Relaxed structures from a DFT study of the etch step *Al + *OH + HBr(g) → *Al-Br + H2O(g) (HBr turning OH into H2O) on amorphous Al2O3 with 7.2 OH per nm²

They can include metastable forms and reference structures, such as a clean host or a free molecule. Learned potentials proposed many of the starting structures, and made any amorphous part.

A slab (Al36BrH15O61), relaxed in r2SCAN+rVV10 with the first 52 atoms held:
113
Lattice="10.3634 0 0 -0.0736 10.699 0 0 0 27.5" pbc="T T F"
H 0.559 4.656 6
H 9.607 0.713 6.199
H 5.632 10.403 6.731
O 0.467 5.129 6.829
O 9.748 10.666 6.761
H 9.216 6.821 7.071
O 5.081 10.394 7.52
H 5.85 3.325 7.611
H 1.074 0.032 7.696
O 8.667 6.339 7.703
O 9.895 2.857 7.856
O 7.309 9.059 7.923
O 7.394 1.112 8.008
O 5.21 2.731 8.013
O 2.407 3.369 8.13
Al 9.449 4.684 8.081
Al 1.776 5.05 8.104
O 2.843 6.349 8.106
Al 8.641 10.293 8.097
O 1.708 0.529 8.281
Al 1.059 2.227 8.485
Al 5.694 1.061 8.626
O 7.882 4.029 8.639
O 9.609 8.793 8.656
Al 8.473 2.212 8.85
Al 5.698 9.097 8.78
Al 8.071 7.672 8.858
O 3.776 9.044 9.201
Al 3.864 3.176 9.336
O 0.419 4.942 9.326
O 9.387 0.712 9.424
Al 3.141 7.388 9.432
O 4.031 1.361 9.509
O 6.329 7.542 9.528
Al 2.936 10.63 9.5
O 5.972 10.427 9.972
Al 6.879 4.149 10.114
O 0.801 2.328 10.245
O 5.134 4.168 10.174
Al 10.305 8.272 10.16
O 1.593 7.613 10.329
O 9.011 7.104 10.36
O 7.605 2.534 10.503
O 2.728 4.054 10.619
Al 0.226 0.58 10.739
O 4.096 6.629 10.674
Al 0.954 4.024 10.781
O 1.936 10.629 10.955
O 7.274 5.504 11.122
Al 5.875 6.843 11.183
O 9.971 9.604 11.252
Al 4.009 4.947 11.604
Al 5.888 10.126 11.644
Al 8.892 5.934 11.7
O 10.054 4.549 11.951
Al 8.02 1.816 12.085
Al 1.987 7.269 12.085
O 9.746 1.328 12.212
O 6.365 8.446 12.195
O 4.388 10.532 12.505
O 6.896 0.555 12.572
O 2.48 5.652 12.572
O 5.242 5.959 12.622
O 0.265 7.421 12.663
Al 2.549 10.397 12.692
O 4.508 3.56 12.757
Al 10.09 9.123 12.897
O 2.732 8.534 13.068
O 7.632 3.135 13.167
O 2.306 1.425 13.327
O 8.607 5.924 13.511
O 0.873 10.224 13.535
Al 0.391 1.203 13.72
Al 6.007 3.321 13.748
Al 3.488 2.588 13.834
Al 9.668 4.358 13.807
Al 7.06 8.504 13.874
O 8.809 8.611 13.956
Al 5.33 0.228 14.056
O 0.302 2.919 14.326
Al 2.262 5.354 14.316
Al 5.114 6.152 14.32
O 5.075 1.915 14.488
O 0.542 5.511 14.533
Al 9.958 7.04 14.46
H 1.23 3.247 14.66
O 2.64 3.747 14.8
O 6.488 7.131 14.802
O 6.61 9.987 14.784
O 9.39 0.925 14.928
O 6.022 4.7 14.927
O 3.486 6.573 14.88
Al 2.836 8.34 14.942
O 3.867 10 14.913
Al 7.65 5.636 15.097
O 0.975 8.046 15.177
O 8.64 4.133 15.34
Al 8.028 10.66 15.664
Al 9.144 2.507 15.882
O 8.855 6.743 15.941
H 3.863 10.075 15.886
H 0.817 8.38 16.069
O 7.595 1.558 16.366
H 8.576 7.59 16.35
H 5.585 4.075 16.478
O 3.005 8.618 16.693
O 8.489 9.402 16.77
H 6.926 1.843 17
O 10.151 2.464 17.263
H 3.037 7.886 17.307
H 0.241 3.238 17.591
H 8.889 9.645 17.607
Br 5.382 3.617 17.855

A slab (Al36BrH15O61), relaxed in r2SCAN+rVV10 with the first 52 atoms held:
113
Lattice="10.3634 0 0 -0.0736 10.699 0 0 0 27.5" pbc="T T F"
H 0.559 4.656 6
H 9.607 0.713 6.199
H 5.632 10.403 6.731
O 0.467 5.129 6.829
O 9.748 10.666 6.761
H 9.216 6.821 7.071
O 5.081 10.394 7.52
H 5.85 3.325 7.611
H 1.074 0.032 7.696
O 8.667 6.339 7.703
O 9.895 2.857 7.856
O 7.309 9.059 7.923
O 7.394 1.112 8.008
O 5.21 2.731 8.013
O 2.407 3.369 8.13
Al 9.449 4.684 8.081
Al 1.776 5.05 8.104
O 2.843 6.349 8.106
Al 8.641 10.293 8.097
O 1.708 0.529 8.281
Al 1.059 2.227 8.485
Al 5.694 1.061 8.626
O 7.882 4.029 8.639
O 9.609 8.793 8.656
Al 8.473 2.212 8.85
Al 5.698 9.097 8.78
Al 8.071 7.672 8.858
O 3.776 9.044 9.201
Al 3.864 3.176 9.336
O 0.419 4.942 9.326
O 9.387 0.712 9.424
Al 3.141 7.388 9.432
O 4.031 1.361 9.509
O 6.329 7.542 9.528
Al 2.936 10.63 9.5
O 5.972 10.427 9.972
Al 6.879 4.149 10.114
O 0.801 2.328 10.245
O 5.134 4.168 10.174
Al 10.305 8.272 10.16
O 1.593 7.613 10.329
O 9.011 7.104 10.36
O 7.605 2.534 10.503
O 2.728 4.054 10.619
Al 0.226 0.58 10.739
O 4.096 6.629 10.674
Al 0.954 4.024 10.781
O 1.936 10.629 10.955
O 7.274 5.504 11.122
Al 5.875 6.843 11.183
O 9.971 9.604 11.252
Al 4.009 4.947 11.604
Al 5.889 10.126 11.643
Al 8.893 5.931 11.695
O 10.048 4.541 11.948
Al 8.02 1.819 12.089
Al 1.994 7.263 12.08
O 9.747 1.329 12.212
O 6.372 8.449 12.191
O 4.391 10.531 12.503
O 6.893 0.557 12.574
O 2.476 5.647 12.573
O 5.236 5.974 12.623
O 0.262 7.416 12.644
Al 2.554 10.394 12.689
O 4.518 3.564 12.765
Al 10.097 9.123 12.896
O 2.728 8.534 13.061
O 7.645 3.128 13.185
O 2.31 1.423 13.322
O 8.607 5.92 13.511
O 0.876 10.224 13.535
Al 0.399 1.204 13.716
Al 3.493 2.586 13.829
Al 6.013 3.325 13.778
Al 9.662 4.341 13.804
Al 7.061 8.5 13.869
O 8.815 8.596 13.953
Al 5.341 0.226 14.052
O 0.3 2.91 14.343
Al 2.262 5.354 14.324
Al 5.124 6.14 14.329
Al 9.958 7.03 14.414
O 5.073 1.908 14.493
O 0.535 5.505 14.516
H 1.248 3.249 14.662
O 2.617 3.734 14.79
O 6.503 7.133 14.809
O 6.626 9.985 14.782
O 9.396 0.916 14.925
O 6.041 4.707 14.911
O 3.489 6.571 14.874
Al 2.836 8.333 14.938
O 3.89 9.98 14.909
Al 7.631 5.608 15.083
O 0.962 8.034 15.148
O 8.657 4.136 15.358
Al 8.048 10.642 15.659
Al 9.176 2.502 15.88
H 3.867 10.07 15.879
O 8.868 6.731 15.955
H 0.798 8.393 16.03
H 8.585 7.601 16.332
O 7.61 1.54 16.376
O 2.973 8.637 16.681
O 8.508 9.369 16.755
H 7.028 1.741 17.11
H 9.999 6.144 17.081
O 10.139 2.446 17.288
H 2.759 7.946 17.308
H 0.221 3.226 17.623
H 8.953 9.593 17.574
Br 0.709 5.86 18.052

A slab (Al36BrH13O60), relaxed in r2SCAN+rVV10 with the first 52 atoms held:
110
Lattice="10.3634 0 0 -0.0736 10.699 0 0 0 27.5" pbc="T T F"
H 0.559 4.656 6
H 9.607 0.713 6.199
H 5.632 10.403 6.731
O 0.467 5.129 6.829
O 9.748 10.666 6.761
H 9.216 6.821 7.071
O 5.081 10.394 7.52
H 5.85 3.325 7.611
H 1.074 0.032 7.696
O 8.667 6.339 7.703
O 9.895 2.857 7.856
O 7.309 9.059 7.923
O 7.394 1.112 8.008
O 5.21 2.731 8.013
O 2.407 3.369 8.13
Al 9.449 4.684 8.081
Al 1.776 5.05 8.104
O 2.843 6.349 8.106
Al 8.641 10.293 8.097
O 1.708 0.529 8.281
Al 1.059 2.227 8.485
Al 5.694 1.061 8.626
O 7.882 4.029 8.639
O 9.609 8.793 8.656
Al 8.473 2.212 8.85
Al 5.698 9.097 8.78
Al 8.071 7.672 8.858
O 3.776 9.044 9.201
Al 3.864 3.176 9.336
O 0.419 4.942 9.326
O 9.387 0.712 9.424
Al 3.141 7.388 9.432
O 4.031 1.361 9.509
O 6.329 7.542 9.528
Al 2.936 10.63 9.5
O 5.972 10.427 9.972
Al 6.879 4.149 10.114
O 0.801 2.328 10.245
O 5.134 4.168 10.174
Al 10.305 8.272 10.16
O 1.593 7.613 10.329
O 9.011 7.104 10.36
O 7.605 2.534 10.503
O 2.728 4.054 10.619
Al 0.226 0.58 10.739
O 4.096 6.629 10.674
Al 0.954 4.024 10.781
O 1.936 10.629 10.955
O 7.274 5.504 11.122
Al 5.875 6.843 11.183
O 9.971 9.604 11.252
Al 4.009 4.947 11.604
Al 5.888 10.123 11.643
Al 8.891 5.934 11.702
O 10.056 4.545 11.955
Al 8.016 1.816 12.088
Al 1.985 7.266 12.084
O 9.748 1.334 12.208
O 6.369 8.448 12.191
O 4.387 10.533 12.504
O 6.897 0.548 12.574
O 2.474 5.648 12.568
O 5.235 5.969 12.62
O 0.263 7.424 12.664
Al 2.551 10.39 12.688
O 4.51 3.571 12.776
Al 10.089 9.125 12.897
O 2.734 8.529 13.065
O 7.631 3.115 13.188
O 2.301 1.426 13.311
O 8.61 5.924 13.512
O 0.878 10.222 13.531
Al 0.404 1.205 13.703
Al 3.486 2.582 13.825
Al 6.009 3.328 13.787
Al 9.68 4.367 13.811
Al 7.057 8.505 13.872
O 8.809 8.621 13.961
Al 5.328 0.227 14.055
Al 2.261 5.354 14.312
Al 5.128 6.136 14.324
O 0.289 2.907 14.371
O 5.061 1.909 14.497
O 0.544 5.517 14.53
Al 9.955 7.043 14.463
H 1.272 3.255 14.679
O 2.583 3.722 14.778
O 6.485 7.144 14.804
O 6.608 9.989 14.788
O 9.392 0.906 14.903
O 6.047 4.712 14.919
O 3.491 6.556 14.877
Al 2.844 8.327 14.937
O 3.864 9.994 14.91
Al 7.64 5.629 15.098
O 0.982 8.044 15.178
O 8.658 4.137 15.348
Al 8.035 10.65 15.651
Al 9.179 2.505 15.803
O 8.848 6.746 15.938
H 3.863 10.062 15.883
H 0.849 8.334 16.09
O 7.611 1.582 16.328
H 8.566 7.587 16.354
O 3.016 8.596 16.69
O 8.475 9.427 16.796
H 7.005 1.813 17.033
H 3.071 7.855 17.291
H 8.973 9.68 17.576
Br 0.119 2.43 17.701

A slab (Al36BrH13O60), relaxed in r2SCAN+rVV10 with the first 52 atoms held:
110
Lattice="10.3634 0 0 -0.0736 10.699 0 0 0 27.5" pbc="T T F"
H 0.56 4.66 6
H 9.61 0.71 6.2
H 5.63 10.4 6.73
O 0.47 5.13 6.83
O 9.75 10.67 6.76
H 9.22 6.82 7.07
O 5.08 10.39 7.52
H 5.85 3.33 7.61
H 1.07 0.03 7.7
O 8.67 6.34 7.7
O 9.89 2.86 7.86
O 7.31 9.06 7.92
O 7.39 1.11 8.01
O 5.21 2.73 8.01
O 2.41 3.37 8.13
Al 9.45 4.68 8.08
Al 1.78 5.05 8.1
O 2.84 6.35 8.11
Al 8.64 10.29 8.1
O 1.71 0.53 8.28
Al 1.06 2.23 8.48
Al 5.69 1.06 8.63
O 7.88 4.03 8.64
O 9.61 8.79 8.66
Al 8.47 2.21 8.85
Al 5.7 9.1 8.78
Al 8.07 7.67 8.86
O 3.78 9.04 9.2
Al 3.86 3.18 9.34
O 0.42 4.94 9.33
O 9.39 0.71 9.42
Al 3.14 7.39 9.43
O 4.03 1.36 9.51
O 6.33 7.54 9.53
Al 2.94 10.63 9.5
O 5.97 10.43 9.97
Al 6.88 4.15 10.11
O 0.8 2.33 10.24
O 5.13 4.17 10.17
Al -0.053 8.27 10.16
O 1.59 7.61 10.33
O 9.01 7.1 10.36
O 7.6 2.53 10.5
O 2.73 4.05 10.62
Al 0.23 0.58 10.74
O 4.1 6.63 10.67
Al 0.95 4.02 10.78
O 1.94 10.63 10.96
O 7.27 5.5 11.12
Al 5.88 6.84 11.18
O 9.97 9.6 11.25
Al 4.01 4.95 11.6
Al 5.889 10.118 11.641
Al 8.886 5.926 11.699
O 10.056 4.546 11.952
Al 8.015 1.817 12.089
Al 1.992 7.266 12.08
O 9.746 1.326 12.209
O 6.38 8.449 12.192
O 4.392 10.526 12.511
O 6.888 0.551 12.576
O 2.482 5.652 12.57
O 5.236 5.975 12.619
O 0.282 7.434 12.675
Al 2.552 10.405 12.685
O 4.519 3.568 12.767
Al 10.095 9.131 12.895
O 2.737 8.541 13.051
O 7.629 3.121 13.177
O 2.316 1.426 13.329
O 8.621 5.93 13.508
O 0.881 10.228 13.535
Al 0.395 1.208 13.717
Al 3.497 2.593 13.832
Al 6.014 3.334 13.786
Al 9.685 4.367 13.813
Al 7.075 8.509 13.875
Al 5.362 0.234 14.04
O 8.825 8.621 13.963
O 0.315 2.92 14.33
Al 2.277 5.362 14.319
Al 5.142 6.145 14.325
O 5.069 1.904 14.497
O 0.557 5.519 14.535
Al 9.971 7.047 14.46
H 1.253 3.253 14.655
O 2.637 3.748 14.797
O 6.502 7.147 14.803
O 6.627 9.993 14.789
O 9.391 0.932 14.921
O 6.055 4.719 14.915
O 3.503 6.595 14.86
Al 2.851 8.33 14.896
O 3.887 9.937 14.932
Al 7.652 5.632 15.098
O 1.02 8.046 15.197
O 8.662 4.137 15.339
Al 8.049 10.656 15.671
Al 9.166 2.514 15.875
O 8.871 6.747 15.936
H 3.88 10.106 15.892
H 0.901 8.213 16.145
O 7.607 1.562 16.377
H 8.586 7.59 16.35
O 8.493 9.409 16.786
H 7.048 1.749 17.131
O 10.136 2.457 17.28
Br 3.03 8.528 17.381
H 0.288 3.2 17.587
H 9.013 9.633 17.56

A slab (Al36BrH13O60), relaxed in r2SCAN+rVV10 with the first 52 atoms held:
110
Lattice="10.3634 0 0 -0.0736 10.699 0 0 0 27.5" pbc="T T F"
H 0.56 4.66 6
H 9.61 0.71 6.2
H 5.63 10.4 6.73
O 0.47 5.13 6.83
O 9.75 10.67 6.76
H 9.22 6.82 7.07
O 5.08 10.39 7.52
H 5.85 3.33 7.61
H 1.07 0.03 7.7
O 8.67 6.34 7.7
O 9.89 2.86 7.86
O 7.31 9.06 7.92
O 7.39 1.11 8.01
O 5.21 2.73 8.01
O 2.41 3.37 8.13
Al 9.45 4.68 8.08
Al 1.78 5.05 8.1
O 2.84 6.35 8.11
Al 8.64 10.29 8.1
O 1.71 0.53 8.28
Al 1.06 2.23 8.48
Al 5.69 1.06 8.63
O 7.88 4.03 8.64
O 9.61 8.79 8.66
Al 8.47 2.21 8.85
Al 5.7 9.1 8.78
Al 8.07 7.67 8.86
O 3.78 9.04 9.2
Al 3.86 3.18 9.34
O 0.42 4.94 9.33
O 9.39 0.71 9.42
Al 3.14 7.39 9.43
O 4.03 1.36 9.51
O 6.33 7.54 9.53
Al 2.94 10.63 9.5
O 5.97 10.43 9.97
Al 6.88 4.15 10.11
O 0.8 2.33 10.24
O 5.13 4.17 10.17
Al -0.053 8.27 10.16
O 1.59 7.61 10.33
O 9.01 7.1 10.36
O 7.6 2.53 10.5
O 2.73 4.05 10.62
Al 0.23 0.58 10.74
O 4.1 6.63 10.67
Al 0.95 4.02 10.78
O 1.94 10.63 10.96
O 7.27 5.5 11.12
Al 5.88 6.84 11.18
O 9.97 9.6 11.25
Al 4.01 4.95 11.6
Al 5.89 10.121 11.642
Al 8.889 5.93 11.7
O 10.053 4.542 11.954
Al 8.016 1.815 12.085
Al 1.985 7.266 12.085
O 9.749 1.333 12.208
O 6.374 8.447 12.19
O 4.39 10.531 12.503
O 6.901 0.545 12.572
O 2.475 5.649 12.565
O 5.236 5.971 12.618
O 0.265 7.424 12.666
Al 2.553 10.389 12.692
O 4.51 3.573 12.773
Al 10.089 9.124 12.897
O 2.735 8.528 13.066
O 7.629 3.115 13.182
O 2.303 1.425 13.313
O 8.609 5.925 13.51
O 0.878 10.222 13.531
Al 0.405 1.204 13.705
Al 3.488 2.583 13.822
Al 6.009 3.33 13.783
Al 9.68 4.366 13.809
Al 7.06 8.506 13.871
O 8.811 8.621 13.964
Al 5.331 0.227 14.053
Al 2.262 5.353 14.31
Al 5.129 6.138 14.322
O 0.291 2.907 14.371
O 5.064 1.909 14.494
O 0.545 5.515 14.527
Al 9.956 7.041 14.464
H 1.272 3.255 14.678
O 2.586 3.722 14.776
O 6.487 7.144 14.804
O 6.611 9.99 14.788
O 9.398 0.907 14.912
O 6.046 4.713 14.916
O 3.491 6.556 14.876
Al 2.845 8.326 14.938
O 3.865 9.995 14.908
Al 7.64 5.629 15.095
O 0.982 8.041 15.179
O 8.655 4.135 15.34
Al 8.038 10.649 15.654
Al 9.177 2.509 15.806
O 8.852 6.737 15.94
H 3.861 10.069 15.88
H 0.846 8.338 16.088
O 7.613 1.579 16.332
H 8.568 7.576 16.357
O 3.017 8.601 16.689
O 8.477 9.423 16.797
H 7.012 1.81 17.04
H 3.048 7.863 17.297
H 8.963 9.674 17.584
Br 0.097 2.495 17.717

A slab (Al36BrH13O60), relaxed in r2SCAN+rVV10 with the first 52 atoms held:
110
Lattice="10.3634 0 0 -0.0736 10.699 0 0 0 27.5" pbc="T T F"
H 0.559 4.656 6
H 9.607 0.713 6.199
H 5.632 10.403 6.731
O 0.467 5.129 6.829
O 9.748 10.666 6.761
H 9.216 6.821 7.071
O 5.081 10.394 7.52
H 5.85 3.325 7.611
H 1.074 0.032 7.696
O 8.667 6.339 7.703
O 9.895 2.857 7.856
O 7.309 9.059 7.923
O 7.394 1.112 8.008
O 5.21 2.731 8.013
O 2.407 3.369 8.13
Al 9.449 4.684 8.081
Al 1.776 5.05 8.104
O 2.843 6.349 8.106
Al 8.641 10.293 8.097
O 1.708 0.529 8.281
Al 1.059 2.227 8.485
Al 5.694 1.061 8.626
O 7.882 4.029 8.639
O 9.609 8.793 8.656
Al 8.473 2.212 8.85
Al 5.698 9.097 8.78
Al 8.071 7.672 8.858
O 3.776 9.044 9.201
Al 3.864 3.176 9.336
O 0.419 4.942 9.326
O 9.387 0.712 9.424
Al 3.141 7.388 9.432
O 4.031 1.361 9.509
O 6.329 7.542 9.528
Al 2.936 10.63 9.5
O 5.972 10.427 9.972
Al 6.879 4.149 10.114
O 0.801 2.328 10.245
O 5.134 4.168 10.174
Al 10.305 8.272 10.16
O 1.593 7.613 10.329
O 9.011 7.104 10.36
O 7.605 2.534 10.503
O 2.728 4.054 10.619
Al 0.226 0.58 10.739
O 4.096 6.629 10.674
Al 0.954 4.024 10.781
O 1.936 10.629 10.955
O 7.274 5.504 11.122
Al 5.875 6.843 11.183
O 9.971 9.604 11.252
Al 4.009 4.947 11.604
Al 5.881 10.117 11.641
Al 8.892 5.929 11.701
O 10.071 4.558 11.954
Al 7.999 1.815 12.092
Al 1.991 7.281 12.082
O 9.722 1.313 12.202
O 6.376 8.454 12.203
O 4.379 10.541 12.492
O 6.874 0.543 12.59
O 2.479 5.654 12.563
O 5.236 5.978 12.62
O 0.283 7.443 12.675
Al 2.544 10.398 12.689
O 4.483 3.607 12.81
Al 10.097 9.142 12.906
O 2.745 8.533 13.072
O 7.581 3.117 13.163
O 2.294 1.444 13.29
O 8.635 5.943 13.503
O 0.885 10.244 13.531
Al 0.372 1.23 13.714
Al 3.497 2.55 13.794
Al 6.002 3.339 13.812
Al 9.726 4.362 13.822
Al 7.082 8.523 13.884
Al 5.346 0.233 14.034
O 8.831 8.622 13.987
Al 2.272 5.396 14.295
Al 5.146 6.161 14.323
O 0.228 2.893 14.351
O 5.045 1.91 14.49
O 0.575 5.533 14.546
Al 9.965 7.053 14.463
H 1.625 3.342 14.849
O 2.584 3.716 14.808
O 6.509 7.154 14.803
O 6.617 10.002 14.808
O 9.404 0.856 14.941
O 6.034 4.728 14.928
O 3.502 6.556 14.88
Al 2.853 8.347 14.946
O 3.877 10.01 14.898
Al 7.652 5.62 15.074
O 0.991 8.058 15.197
O 8.657 4.163 15.316
Al 8.048 0.068 15.689
Al 9.256 2.542 15.765
O 8.877 6.696 15.936
H 3.887 10.093 15.869
H 0.816 8.43 16.072
O 7.548 1.713 16.222
H 8.587 7.472 16.445
O 3.081 8.616 16.682
H 7.062 1.944 17.015
O 10.14 2.471 17.237
H 2.98 7.917 17.326
Br 8.466 9.477 17.536
H 0.012 3.266 17.71
